Relaxed structures from a DFT study of these cases:
- an O vacancy with added N near the interface of amorphous Al2O3 on bixbyite In2O3(001)
- an O vacancy near the interface of amorphous Al2O3 on bixbyite In2O3(001)

They can include metastable forms and reference structures, such as a clean host or a free molecule. Learned potentials proposed many of the starting structures, and made any amorphous part.

A periodic cell (Al44In48NO137, charge +2, net moment 1 μB), relaxed in r2SCAN:
230
Lattice="10.1571 0 0 0 10.1571 0 0 0 26.5713" pbc="T T T"
O 9.604 3.229 -0.002
O 6.513 4.04 0.109
O 1.982 4.514 0.298
O 3.885 9.463 0.347
In 2.68 7.777 0.972
In 7.883 2.691 1.125
In 0.096 4.952 1.11
In 0.216 9.832 1.075
In 7.612 7.75 1.154
In 5.296 0.566 1.254
In 2.715 2.779 1.254
In 5.364 5.43 1.275
O 9.319 1.243 2.093
O 1.206 6.444 2.147
O 6.316 9.095 2.135
O 4.213 4.03 2.231
O 4.013 6.793 2.338
O 1.723 9.176 2.416
O 3.669 1.333 2.549
O 8.739 4.135 2.489
O 6.799 6.343 2.532
O 9.08 8.662 2.47
O 6.508 1.743 2.622
O 1.372 3.636 2.689
In 7.829 0.124 3.327
In 2.659 5.251 3.321
In 9.974 2.68 3.69
In 0.481 7.767 3.658
In 5.516 7.77 3.674
In 4.923 2.678 3.768
In 2.66 0.163 3.998
In 7.793 5.231 4.067
O 1.345 1.71 4.84
O 6.44 3.689 4.831
O 9.103 6.821 4.808
O 4 8.735 4.767
O 8.739 1.277 4.871
O 3.656 4.148 4.905
O 1.729 6.364 4.892
O 6.786 9.203 4.859
O 6.314 6.45 5.239
O 1.244 9.12 5.214
O 4.092 1.347 5.285
O 9.205 4.04 5.269
In 0.146 0.503 6.22
In 2.678 2.721 6.22
In 7.772 2.705 6.226
In 5.211 4.917 6.231
In 0.15 5.601 6.224
In 2.663 7.794 6.218
In 7.747 7.791 6.207
In 5.221 9.976 6.207
O 6.329 1.374 7.186
O 1.262 4.067 7.208
O 4.094 6.46 7.202
O 9.177 9.13 7.184
O 1.707 1.297 7.593
O 9.104 1.735 7.645
O 6.786 4.138 7.559
O 8.722 6.378 7.559
O 6.4 8.761 7.633
O 3.627 9.226 7.564
O 4.011 3.683 7.672
O 1.329 6.845 7.667
In 7.745 0.175 8.389
In 2.679 5.269 8.415
In 0.491 2.712 8.744
In 4.843 7.821 8.749
In 5.561 2.724 8.751
In 9.934 7.807 8.761
In 2.663 0.194 9.114
In 7.744 5.268 9.077
O 9.11 3.686 9.847
O 6.78 1.294 9.941
O 4.011 1.773 9.937
O 6.389 6.848 9.853
O 1.302 8.791 9.937
O 8.703 9.238 9.946
O 1.714 4.147 9.969
O 3.612 6.412 9.971
O 6.346 4.081 10.315
O 9.151 6.46 10.333
O 4.061 9.188 10.349
O 1.244 1.389 10.39
In 7.78 2.713 11.232
In 0.146 4.917 11.233
In 5.2 0.576 11.3
In 2.673 2.745 11.317
In 5.21 5.631 11.255
In 7.697 7.811 11.265
In 2.655 7.855 11.305
In 0.095 10.007 11.317
O 4.105 4.102 12.22
O 6.258 9.169 12.233
O 1.225 6.455 12.257
O 9.168 1.376 12.376
O 8.767 4.127 12.579
O 6.722 6.382 12.649
O 6.43 1.858 12.655
O 3.985 6.917 12.698
O 9.049 8.759 12.652
O 3.632 1.405 12.835
O 1.382 3.712 12.773
O 1.627 9.21 12.81
In 7.664 0.143 13.429
In 2.677 5.362 13.429
In 9.983 2.791 13.834
In 4.931 2.855 13.806
In 0.347 7.676 13.782
In 5.454 7.823 13.866
In 7.872 5.269 14.057
In 2.606 0.226 14.223
O 8.9 6.846 14.841
O 3.937 4.506 14.856
O 6.886 9.005 14.9
O 4.078 9.085 14.99
O 8.585 1.365 15.121
O 1.056 1.498 15.085
O 6.671 3.723 15.081
O 1.836 6.644 15.06
O 5.713 1.351 15.233
O 9.344 4.124 15.354
O 6.311 6.401 15.465
O 0.223 9.073 15.486
Al 7.152 2.135 15.77
Al 7.766 7.804 15.818
Al 4.785 0.132 16.09
Al 9.936 0.61 16.054
O 3.315 1.142 16.27
Al 6.133 4.883 16.329
N 9.22 9.061 16.304
O 1.664 3.877 16.361
Al 3.246 4.673 16.436
Al 0.066 4.706 16.733
Al 1.74 7.102 16.732
Al 1.932 2.087 16.755
O 4.791 4.004 17.164
O 0.238 6.382 17.419
O 7.314 2.046 17.534
O 7.567 4.915 17.461
O 2.972 6.028 17.547
O 7.294 7.726 17.519
O 0.578 1.162 17.555
O 5.567 9.845 17.597
O 1.596 8.497 17.822
O 9.82 3.84 18.306
O 2.532 2.821 18.427
Al 8.056 3.425 18.411
Al 7.757 6.366 18.487
Al 4.274 3.147 18.623
Al 5.907 8.245 18.625
Al 6.543 0.761 18.718
Al 0.262 7.675 18.935
O 4.171 7.881 18.992
Al 2.696 8.748 19.198
Al 0.748 0.635 19.267
O 5.061 1.75 19.401
Al 1.138 3.537 19.371
Al 3.333 6.137 19.387
O 6.289 6.535 19.424
O 9.032 6.765 19.648
O 9.83 9.371 19.584
O 2.498 0.262 19.669
O 6.968 3.796 19.712
O 4.36 4.556 19.668
O 6.801 9.376 19.661
O 7.787 1.374 20.008
O 1.772 7.388 20.032
O 1.905 4.928 20.142
O 0.36 2.129 20.172
Al 6.091 5.173 20.538
Al 8.284 9.737 20.664
Al 3.963 0.985 20.795
Al 6.546 2.469 20.934
O 3.954 6.311 21.167
Al 3.745 4.23 21.442
Al 8.623 6.699 21.421
O 3.124 2.471 21.473
Al 9.309 2.211 21.571
Al 1.736 6.14 21.651
O 3.719 9.497 21.749
O 5.56 1.185 21.753
O 5.483 3.936 21.78
O 7.351 5.579 21.753
O 7.931 8.307 21.824
O 9.224 0.47 21.987
O 7.791 2.873 22.116
O 10.136 6.057 22.067
Al 3.974 7.742 22.23
O 0.178 3.361 22.466
O 2.499 4.651 22.643
Al 1.849 2.843 22.819
O 2.347 7.418 22.816
O 1.506 0.975 22.941
Al 6.985 4.179 23.122
Al 2.935 10.15 23.21
Al 0.025 0.059 23.42
O 5.243 7.698 23.447
Al 6.966 8.27 23.371
Al 5.753 1.159 23.506
Al 10.032 4.889 23.463
O 0.109 8.559 23.968
O 6.922 9.996 23.99
O 4.117 0.917 24.114
O 6.186 2.713 24.165
O 8.476 4.627 24.185
O 6.159 5.361 24.168
O 7.972 7.329 24.438
O 1.631 3.192 24.587
O 0.89 5.875 24.591
Al 1.753 7.7 24.551
O 2.509 9.343 24.657
O 9.503 1.06 24.771
Al 4.859 6.311 24.902
Al 2.354 4.896 25.207
O 4.127 4.558 25.288
Al 7.512 5.747 25.295
Al 7.946 0.347 25.39
O 3.158 6.788 25.404
Al 9.459 7.751 25.415
Al 0.477 2.258 25.583
Al 5.294 3.254 25.589
Al 3.239 0.469 25.762
O 6.032 6.717 26.287
O 0.901 8.066 26.327
O 8.624 9.137 26.309
O 4.236 1.999 26.433
O 1.61 1.175 26.515
O 6.95 1.18 26.51
O 8.808 6.328 26.56

A periodic cell (Al44In48NO137, charge +3, net moment 2 μB), relaxed in r2SCAN:
230
Lattice="10.1571 0 0 0 10.1571 0 0 0 26.5713" pbc="T T T"
O 6.656 4.145 0.045
O 2.113 4.525 0.197
O 3.914 9.386 0.32
In 0.183 4.958 1.041
In 2.647 7.774 1.011
In 7.959 2.725 1.141
In 0.22 9.831 1.064
In 2.758 2.772 1.218
In 5.332 5.44 1.229
In 7.642 7.745 1.19
In 5.292 0.531 1.28
O 9.334 1.254 2.061
O 1.226 6.438 2.125
O 6.338 9.095 2.137
O 4.263 4.001 2.197
O 4.011 6.779 2.329
O 1.723 9.177 2.411
O 3.685 1.316 2.543
O 8.806 4.163 2.466
O 6.785 6.322 2.51
O 9.102 8.672 2.47
O 6.538 1.746 2.582
O 1.403 3.644 2.614
In 7.847 0.134 3.335
In 2.687 5.236 3.32
In 10.016 2.698 3.68
In 0.493 7.759 3.664
In 5.532 7.753 3.68
In 4.951 2.667 3.762
In 2.678 0.158 4.003
In 7.811 5.226 4.049
O 8.771 1.286 4.848
O 1.37 1.717 4.818
O 6.467 3.679 4.812
O 9.114 6.815 4.795
O 4.014 8.724 4.752
O 6.803 9.197 4.849
O 3.68 4.135 4.882
O 1.742 6.356 4.869
O 9.227 4.038 5.248
O 6.337 6.439 5.228
O 1.262 9.117 5.203
O 4.116 1.338 5.272
In 0.164 0.498 6.213
In 2.702 2.711 6.218
In 7.793 2.702 6.22
In 5.235 4.906 6.227
In 0.165 5.594 6.221
In 2.68 7.782 6.212
In 7.766 7.783 6.208
In 5.239 9.968 6.207
O 6.35 1.367 7.175
O 1.282 4.056 7.189
O 4.11 6.446 7.187
O 9.196 9.123 7.175
O 6.806 4.129 7.547
O 3.644 9.212 7.546
O 1.724 1.285 7.573
O 9.121 1.727 7.627
O 8.741 6.367 7.554
O 6.417 8.751 7.622
O 4.033 3.673 7.657
O 1.345 6.834 7.652
In 7.761 0.169 8.386
In 2.695 5.256 8.411
In 0.503 2.704 8.729
In 5.576 2.71 8.749
In 4.862 7.804 8.738
In 9.951 7.794 8.76
In 2.674 0.172 9.097
In 7.763 5.255 9.074
O 9.116 3.663 9.84
O 6.406 6.835 9.842
O 6.791 1.279 9.942
O 4.02 1.746 9.917
O 1.319 8.771 9.935
O 8.714 9.224 9.937
O 1.722 4.13 9.952
O 3.632 6.397 9.962
O 6.366 4.071 10.299
O 9.172 6.45 10.341
O 4.083 9.169 10.328
O 1.244 1.369 10.361
In 7.779 2.705 11.239
In 0.148 4.881 11.223
In 5.199 0.557 11.301
In 2.678 2.705 11.296
In 5.234 5.617 11.252
In 2.694 7.843 11.297
In 7.694 7.806 11.259
In 0.099 10.008 11.299
O 4.123 4.059 12.158
O 6.262 9.157 12.246
O 1.26 6.411 12.261
O 9.173 1.369 12.395
O 8.764 4.118 12.583
O 6.739 6.372 12.648
O 9.048 8.771 12.635
O 6.419 1.847 12.658
O 1.375 3.672 12.734
O 4.01 6.902 12.704
O 3.604 1.347 12.83
O 1.631 9.162 12.788
In 7.658 0.162 13.429
In 2.726 5.292 13.366
In 0.322 7.635 13.66
In 4.892 2.806 13.81
In 9.99 2.797 13.841
In 5.492 7.813 13.898
In 7.845 5.235 14.074
In 2.579 0.161 14.248
O 3.868 4.354 14.809
O 8.956 6.799 14.791
O 6.984 9 14.9
O 4.101 9.067 15.004
O 1.012 1.42 15.076
O 6.625 3.737 15.099
O 8.522 1.373 15.176
O 5.678 1.341 15.252
O 2.09 6.277 15.274
O 9.325 4.101 15.372
O 6.328 6.423 15.473
O 0.714 8.592 15.572
Al 7.093 2.165 15.796
Al 7.916 7.836 15.795
N 9.617 9.025 16.005
Al 4.747 0.135 16.116
Al 9.883 0.708 16.086
O 3.262 1.1 16.312
Al 3.057 4.933 16.278
Al 6.086 4.913 16.345
O 1.613 3.852 16.419
Al 1.609 7.202 16.72
Al 1.934 2.112 16.816
Al 0.034 4.706 16.763
O 4.677 4.167 17.134
O 7.56 4.938 17.445
O 0.123 6.419 17.427
O 7.458 7.826 17.504
O 0.523 1.196 17.59
O 7.265 2.095 17.557
O 5.575 9.858 17.598
O 2.826 6.086 17.665
O 1.527 8.521 17.959
Al 8.008 3.472 18.45
O 9.785 3.878 18.37
Al 7.809 6.4 18.442
O 2.486 2.808 18.495
Al 4.217 3.238 18.557
Al 5.933 8.282 18.606
Al 6.498 0.815 18.731
Al 0.245 7.687 19.016
O 4.173 7.94 19.025
Al 0.725 0.661 19.304
O 6.304 6.586 19.335
Al 2.681 8.766 19.274
O 5.015 1.825 19.371
Al 1.111 3.552 19.417
Al 3.34 6.196 19.396
O 9.801 9.402 19.645
O 2.47 0.29 19.709
O 6.907 3.902 19.725
O 4.3 4.593 19.666
O 9.014 6.769 19.7
O 6.786 9.428 19.669
O 7.754 1.449 20.006
O 1.779 7.354 20.117
O 0.333 2.151 20.232
O 1.899 4.873 20.323
Al 5.953 5.294 20.535
Al 8.252 9.793 20.672
Al 3.928 1.035 20.765
Al 6.496 2.554 20.907
O 4.142 6.331 21.165
Al 3.669 4.246 21.441
Al 8.53 6.718 21.435
O 3.079 2.485 21.508
Al 9.261 2.256 21.601
O 5.533 1.22 21.717
Al 1.623 6.129 21.703
O 3.706 9.501 21.735
O 5.418 3.953 21.778
O 7.184 5.691 21.816
O 7.914 8.354 21.834
O 9.152 0.519 22.025
O 7.754 2.974 22.086
O 10.027 6.045 22.106
Al 3.97 7.756 22.201
O 0.144 3.357 22.577
Al 1.83 2.812 22.842
O 2.537 4.677 22.785
O 2.335 7.399 22.787
O 1.479 0.939 22.939
Al 6.846 4.215 23.087
Al 2.919 10.134 23.196
Al 10.146 0.053 23.413
Al 6.987 8.331 23.37
Al 5.728 1.167 23.46
Al 9.894 4.891 23.501
O 5.237 7.814 23.466
O 0.06 8.542 23.962
O 6.922 10.039 23.994
O 4.116 0.878 24.113
O 6.174 2.716 24.122
O 8.307 4.664 24.182
O 5.908 5.345 24.236
O 7.876 7.3 24.461
Al 1.714 7.665 24.53
O 1.739 3.094 24.608
O 0.844 5.817 24.582
O 2.514 9.289 24.637
O 9.516 1.057 24.79
Al 4.901 6.66 24.882
Al 2.417 4.851 25.033
O 3.17 6.689 25.267
Al 7.932 0.407 25.391
O 4.237 4.389 25.436
Al 7.417 5.681 25.405
Al 9.395 7.749 25.41
Al 0.534 2.219 25.577
Al 3.256 0.409 25.75
Al 5.482 3.07 25.691
O 6.01 6.799 26.307
O 0.89 8.028 26.3
O 8.585 9.171 26.309
O 6.902 1.352 26.423
O 1.64 1.124 26.522
O 4.279 1.917 26.461
O 9.675 3.25 26.524
O 8.789 6.332 26.562

A periodic cell (Al44In48NO137, charge +1), relaxed in r2SCAN:
230
Lattice="10.1571 0 0 0 10.1571 0 0 0 26.5713" pbc="T T T"
O 6.508 4.044 0.112
O 1.972 4.522 0.288
O 3.881 9.469 0.342
In 2.673 7.778 0.962
In 7.88 2.697 1.121
In 0.088 4.959 1.097
In 7.604 7.755 1.147
In 0.211 9.836 1.069
In 5.291 0.573 1.25
In 2.71 2.786 1.244
In 5.352 5.433 1.264
O 9.314 1.246 2.089
O 1.198 6.446 2.142
O 6.308 9.098 2.132
O 4.206 4.032 2.23
O 4.005 6.794 2.331
O 1.717 9.176 2.411
O 3.662 1.336 2.545
O 8.736 4.138 2.485
O 6.792 6.343 2.527
O 9.073 8.664 2.467
O 6.503 1.744 2.62
O 1.367 3.636 2.683
In 7.822 0.124 3.325
In 2.654 5.249 3.318
In 9.971 2.678 3.688
In 0.474 7.765 3.654
In 5.513 7.765 3.671
In 4.915 2.677 3.766
In 2.657 0.158 3.994
In 7.785 5.227 4.064
O 1.341 1.704 4.833
O 6.436 3.682 4.829
O 9.097 6.815 4.804
O 3.994 8.726 4.76
O 8.734 1.273 4.867
O 3.65 4.141 4.905
O 1.722 6.358 4.883
O 6.782 9.196 4.855
O 6.309 6.441 5.237
O 1.241 9.113 5.208
O 4.09 1.338 5.279
O 9.198 4.034 5.264
In 0.142 0.495 6.221
In 2.675 2.709 6.223
In 7.765 2.698 6.229
In 5.208 4.903 6.239
In 0.146 5.592 6.223
In 2.659 7.782 6.216
In 7.744 7.782 6.211
In 5.217 9.967 6.208
O 6.323 1.364 7.187
O 1.257 4.054 7.199
O 4.086 6.444 7.197
O 9.173 9.12 7.177
O 1.705 1.283 7.583
O 9.1 1.727 7.64
O 6.783 4.125 7.56
O 8.718 6.363 7.558
O 6.395 8.751 7.626
O 3.625 9.21 7.55
O 4.01 3.667 7.674
O 1.324 6.828 7.657
In 7.737 0.169 8.396
In 2.672 5.251 8.426
In 0.484 2.705 8.747
In 4.842 7.799 8.747
In 5.554 2.706 8.773
In 9.933 7.79 8.765
In 2.661 0.169 9.107
In 7.748 5.249 9.087
O 6.39 6.83 9.841
O 4.003 1.734 9.933
O 9.097 3.66 9.861
O 1.309 8.765 9.92
O 8.698 9.22 9.93
O 6.773 1.278 9.954
O 1.701 4.128 9.964
O 3.615 6.392 9.968
O 6.349 4.069 10.31
O 9.159 6.444 10.337
O 4.074 9.159 10.329
O 1.229 1.369 10.358
In 5.183 0.536 11.332
In 2.662 2.693 11.321
In 7.76 2.706 11.269
In 0.125 4.886 11.258
In 5.22 5.616 11.275
In 2.678 7.835 11.313
In 7.675 7.803 11.266
In 0.089 10.009 11.297
O 4.116 4.043 12.161
O 1.242 6.419 12.288
O 6.258 9.146 12.271
O 9.163 1.37 12.397
O 8.723 4.131 12.614
O 6.748 6.371 12.633
O 9.042 8.763 12.605
O 6.411 1.824 12.668
O 1.342 3.673 12.72
O 4.007 6.89 12.709
O 1.628 9.19 12.729
O 3.589 1.305 12.838
In 2.72 5.277 13.384
In 7.678 0.138 13.461
In 0.313 7.683 13.687
In 4.88 2.752 13.827
In 9.966 2.812 13.862
In 5.506 7.77 13.957
In 7.797 5.263 14.13
In 2.545 0.099 14.281
O 3.753 4.183 14.809
O 8.941 6.813 14.81
O 7.01 8.972 14.927
O 4.106 9.04 15.015
O 1.063 1.48 15.065
O 6.632 3.675 15.112
O 8.557 1.404 15.181
O 5.703 1.284 15.251
O 2.152 6.223 15.276
O 9.343 4.15 15.37
O 6.067 6.257 15.373
O 0.955 8.552 15.501
Al 7.103 2.119 15.807
Al 8.212 8.07 15.822
N 9.754 9.099 15.902
Al 4.75 0.107 16.123
Al 9.947 0.692 16.053
O 3.278 1.078 16.324
Al 6.055 4.845 16.347
Al 3.07 4.914 16.28
O 1.613 3.865 16.476
Al 1.67 7.252 16.676
Al 1.958 2.12 16.799
Al 0.062 4.742 16.756
O 4.66 4.098 17.129
O 7.544 4.924 17.419
O 0.171 6.452 17.399
O 7.458 7.795 17.413
O 0.552 1.231 17.573
O 7.284 2.066 17.567
O 2.881 6.107 17.643
O 5.588 9.846 17.601
O 1.589 8.541 17.963
Al 8.027 3.473 18.41
O 9.783 3.909 18.357
Al 7.843 6.405 18.38
O 2.51 2.78 18.503
Al 4.227 3.205 18.574
Al 5.957 8.258 18.572
Al 6.524 0.789 18.74
Al 0.278 7.719 18.968
O 4.211 7.935 19.041
Al 0.761 0.659 19.266
O 6.342 6.562 19.296
Al 2.721 8.765 19.288
O 5.041 1.799 19.384
Al 1.123 3.558 19.378
Al 3.342 6.174 19.381
O 9.04 6.8 19.648
O 6.839 9.387 19.632
O 9.83 9.412 19.63
O 2.501 0.29 19.722
O 6.943 3.848 19.709
O 4.348 4.583 19.657
O 7.765 1.407 20.037
O 1.794 7.385 20.121
O 0.345 2.148 20.189
O 1.912 4.916 20.211
Al 6.034 5.254 20.494
Al 8.284 9.775 20.667
Al 3.948 1.031 20.777
Al 6.52 2.529 20.924
O 4.097 6.321 21.16
Al 3.726 4.262 21.43
Al 8.589 6.731 21.395
O 3.118 2.498 21.502
Al 9.285 2.239 21.565
O 5.547 1.217 21.74
O 7.289 5.647 21.735
Al 1.686 6.152 21.657
O 5.469 3.963 21.77
O 7.918 8.341 21.829
O 3.729 9.501 21.753
O 9.199 0.505 22.014
O 7.777 2.929 22.107
O 10.092 6.079 22.075
Al 3.996 7.746 22.222
O 0.167 3.374 22.492
O 2.504 4.685 22.676
Al 1.846 2.861 22.819
O 2.37 7.401 22.814
O 1.506 0.984 22.947
Al 6.945 4.226 23.088
Al 2.939 0.003 23.2
Al 0.022 0.075 23.415
Al 6.957 8.295 23.369
Al 5.745 1.184 23.489
Al 9.999 4.907 23.459
O 5.234 7.73 23.478
O 0.112 8.57 23.961
O 6.914 10.021 23.988
O 4.119 0.922 24.116
O 6.169 2.735 24.157
O 8.444 4.654 24.174
O 6.135 5.387 24.169
O 7.961 7.353 24.442
Al 1.753 7.709 24.537
O 1.648 3.186 24.596
O 0.874 5.882 24.59
O 2.508 9.349 24.649
O 9.504 1.063 24.782
Al 4.846 6.343 24.904
Al 2.348 4.896 25.188
O 4.125 4.581 25.319
Al 7.497 5.769 25.284
Al 7.941 0.358 25.385
O 3.144 6.804 25.413
Al 9.456 7.762 25.407
Al 0.48 2.261 25.58
Al 5.289 3.268 25.585
Al 3.239 0.474 25.752
O 6.026 6.734 26.292
O 0.892 8.079 26.325
O 8.617 9.146 26.308
O 4.234 2.007 26.432
O 1.609 1.178 26.518
O 6.948 1.187 26.511
O 9.601 3.234 26.561
O 8.8 6.337 26.554

A periodic cell (Al44In48NO137, charge +2, net moment 1 μB), relaxed in r2SCAN:
230
Lattice="10.1571 0 0 0 10.1571 0 0 0 26.5713" pbc="T T T"
O 6.72 4.131 0.054
O 2.145 4.534 0.165
O 3.919 9.352 0.315
In 0.205 4.946 1
In 2.652 7.729 0.976
In 0.231 9.804 1.07
In 7.974 2.717 1.162
In 2.772 2.767 1.184
In 5.318 5.406 1.167
In 7.641 7.719 1.176
In 5.277 0.502 1.292
O 9.335 1.231 2.072
O 1.228 6.412 2.115
O 6.345 9.078 2.132
O 4.275 3.978 2.193
O 4.015 6.749 2.308
O 1.736 9.136 2.409
O 3.679 1.301 2.542
O 8.833 4.159 2.471
O 6.776 6.292 2.491
O 9.105 8.645 2.464
O 6.539 1.722 2.578
O 1.419 3.62 2.594
In 7.854 0.112 3.334
In 2.696 5.214 3.305
In 10.03 2.689 3.675
In 0.502 7.734 3.656
In 5.53 7.723 3.661
In 4.951 2.651 3.757
In 2.678 0.137 3.995
In 7.812 5.213 4.035
O 4.019 8.701 4.742
O 8.776 1.272 4.847
O 1.375 1.703 4.817
O 6.471 3.663 4.806
O 9.117 6.8 4.792
O 6.805 9.175 4.841
O 3.682 4.118 4.88
O 1.748 6.336 4.862
O 9.231 4.024 5.246
O 6.339 6.422 5.22
O 1.264 9.101 5.201
O 4.116 1.319 5.269
In 0.166 0.486 6.214
In 2.705 2.696 6.22
In 7.797 2.689 6.217
In 5.237 4.892 6.224
In 0.166 5.58 6.22
In 2.684 7.766 6.208
In 7.767 7.768 6.204
In 5.242 9.95 6.2
O 6.352 1.353 7.166
O 1.284 4.044 7.192
O 4.112 6.433 7.187
O 9.196 9.111 7.173
O 6.809 4.119 7.543
O 3.643 9.201 7.541
O 1.724 1.275 7.574
O 9.124 1.717 7.629
O 8.741 6.355 7.552
O 1.344 6.822 7.647
O 6.416 8.738 7.617
O 4.034 3.662 7.655
In 7.761 0.155 8.387
In 2.694 5.245 8.417
In 0.501 2.699 8.74
In 5.579 2.699 8.75
In 4.861 7.796 8.745
In 9.95 7.782 8.765
In 2.673 0.162 9.101
In 7.762 5.249 9.08
O 9.118 3.664 9.845
O 6.41 6.831 9.842
O 6.793 1.274 9.93
O 4.016 1.74 9.913
O 1.318 8.761 9.932
O 8.714 9.21 9.938
O 1.714 4.131 9.963
O 3.626 6.393 9.962
O 6.36 4.065 10.294
O 9.175 6.44 10.34
O 4.076 9.159 10.326
O 1.244 1.361 10.36
In 7.783 2.703 11.241
In 5.2 0.545 11.298
In 2.675 2.704 11.304
In 0.144 4.885 11.261
In 5.232 5.615 11.258
In 2.681 7.832 11.31
In 7.704 7.792 11.283
In 0.098 9.998 11.307
O 4.116 4.061 12.159
O 6.26 9.143 12.237
O 1.24 6.425 12.31
O 9.166 1.366 12.381
O 6.417 1.839 12.63
O 8.759 4.109 12.596
O 6.74 6.358 12.639
O 9.064 8.774 12.648
O 4.009 6.896 12.7
O 3.612 1.351 12.815
O 1.371 3.66 12.751
O 1.645 9.174 12.779
In 7.646 0.15 13.428
In 2.721 5.293 13.39
In 4.907 2.806 13.803
In 0.355 7.688 13.755
In 9.983 2.758 13.862
In 5.481 7.782 13.927
In 7.838 5.24 14.093
In 2.583 0.179 14.238
O 3.897 4.358 14.819
O 8.916 6.838 14.759
O 6.961 8.978 14.885
O 4.091 9.092 14.998
O 1.005 1.361 15.06
O 6.635 3.692 15.066
O 5.716 1.326 15.197
O 8.563 1.282 15.185
O 2.141 6.301 15.275
O 9.304 4.071 15.365
O 6.237 6.361 15.447
O 0.718 8.618 15.669
Al 7.143 2.128 15.775
Al 7.992 7.926 15.797
Al 4.747 0.175 16.087
Al 9.928 0.527 16.098
O 3.285 1.167 16.308
Al 6.031 4.848 16.302
Al 3.072 4.947 16.288
O 1.615 3.869 16.392
N 9.543 8.914 16.446
Al 0.019 4.694 16.748
Al 1.921 2.137 16.819
Al 1.637 7.197 16.751
O 4.647 4.136 17.154
O 0.087 6.404 17.259
O 7.514 4.892 17.396
O 7.255 2.112 17.535
O 7.443 7.815 17.49
O 5.638 9.913 17.521
O 0.538 1.218 17.563
O 2.904 6.122 17.67
O 1.435 8.465 18.038
Al 9.813 8.114 18.289
O 9.773 3.914 18.39
Al 7.664 6.33 18.403
O 2.425 2.851 18.523
Al 7.994 3.465 18.457
Al 5.924 8.361 18.534
Al 4.155 3.263 18.595
Al 6.461 0.867 18.704
O 4.183 8.119 18.906
O 6.137 6.567 19.216
Al 0.692 0.727 19.285
O 4.957 1.825 19.345
Al 3.63 6.373 19.346
Al 2.597 8.749 19.295
Al 1.085 3.599 19.489
O 8.921 6.928 19.517
O 9.63 9.567 19.492
O 6.74 9.469 19.644
O 2.4 0.28 19.735
O 6.882 3.959 19.71
O 4.215 4.612 19.713
O 7.689 1.506 19.971
O 0.292 2.186 20.249
O 2.184 7.281 20.19
O 1.826 4.745 20.626
Al 5.917 5.347 20.579
Al 8.193 9.895 20.637
Al 3.923 1.019 20.752
Al 6.511 2.604 20.913
O 4.419 6.398 21.156
Al 8.522 6.815 21.283
O 3.089 2.433 21.522
Al 3.644 4.209 21.5
Al 1.532 6.305 21.505
O 5.556 1.236 21.699
Al 9.33 2.31 21.675
O 3.717 9.505 21.736
O 5.444 3.96 21.78
O 7.225 5.755 21.756
O 7.903 8.422 21.789
O 9.15 0.558 22.011
O 9.992 6.143 22.024
O 7.8 3.028 22.069
Al 3.991 7.752 22.17
O 0.222 3.394 22.642
O 2.373 7.298 22.77
Al 1.914 2.795 22.93
O 1.476 0.922 22.954
Al 6.858 4.247 23.081
O 2.828 4.471 23.066
Al 2.927 10.13 23.188
Al 6.995 8.345 23.337
Al 10.138 0.045 23.394
Al 5.722 1.178 23.44
Al 9.908 4.966 23.434
O 5.246 7.848 23.47
O 0.084 8.536 23.938
O 6.92 10.051 23.983
O 4.115 0.879 24.112
O 6.193 2.719 24.112
O 8.335 4.705 24.146
O 5.932 5.358 24.249
O 7.887 7.337 24.45
O 0.896 5.798 24.524
Al 1.745 7.601 24.504
O 2.549 9.238 24.61
O 1.777 2.982 24.7
O 9.502 1.041 24.779
Al 4.938 6.694 24.865
Al 2.504 4.772 24.96
O 3.215 6.668 25.276
Al 7.918 0.41 25.383
Al 7.44 5.699 25.377
Al 9.406 7.774 25.392
Al 0.525 2.164 25.597
O 4.317 4.366 25.589
Al 3.255 0.372 25.741
Al 5.567 2.998 25.728
O 6.044 6.812 26.305
O 0.899 8.005 26.28
O 8.588 9.184 26.313
O 6.884 1.383 26.4
O 1.627 1.055 26.544
O 4.287 1.873 26.465
O 9.687 3.213 26.545
O 8.815 6.334 26.536
